Relaxed surfaces of TeSiGa2 (I-42d)

Miller indices refer to the conventional cell with roughly a = 5.9 Å, c = 11.7 Å. A slab's termination, or an adsorbate's site, needn't be the most stable one. Unless it was free, the lattice is the bulk crystal's, which may come from another functional.

A (101) slab (24 Ga, 12 Si and 12 Te atoms), relaxed in r2SCAN+rVV10:
48
Lattice="5.8831 0 0 0 13.1693 0 0 0 30.0503" pbc="T T F"
Te 0.115 9.289 7.582
Ga 5.173 11.965 7.929
Te 2.059 3.33 8.02
Ga 1.196 0.446 8.757
Ga 4.951 7.136 8.786
Si 2.965 11.971 8.992
Si 0.177 4.921 9.148
Ga 1.959 9.816 9.445
Ga 4.324 3.277 9.698
Si 3.093 7.815 10.286
Si 5.631 1.339 10.424
Ga 1.548 6.015 10.842
Ga 4.266 12.62 10.926
Te 0.053 10.531 11.64
Te 2.932 3.962 11.882
Ga 1.056 2.026 12.333
Ga 4.132 8.617 12.327
Te 0.006 6.622 13.013
Te 2.813 0.018 13.109
Ga 4.473 4.532 14.044
Ga 1.368 11.042 13.957
Si 2.903 9.245 14.32
Si 5.862 2.618 14.373
Ga 4.673 0.649 15.037
Ga 1.731 7.271 15.013
Si 2.92 5.302 15.677
Si 5.845 11.844 15.73
Ga 1.531 3.388 16.006
Ga 4.31 10.047 16.093
Te 5.755 7.902 16.942
Te 2.948 1.298 17.037
Ga 3.997 5.894 17.717
Ga 1.191 12.473 17.723
Te 5.873 3.958 18.168
Te 2.994 10.558 18.411
Ga 1.324 8.469 19.124
Ga 4.489 1.905 19.208
Si 2.689 6.581 19.626
Si 0.152 0.105 19.765
Ga 1.383 4.643 20.352
Ga 4.9 11.274 20.605
Si 3.119 2.999 20.902
Si 0.023 9.119 21.058
Ga 2.01 0.784 21.265
Ga 4.137 7.474 21.294
Te 5 4.59 22.031
Ga 2.231 9.124 22.121
Te 3.056 11.801 22.469
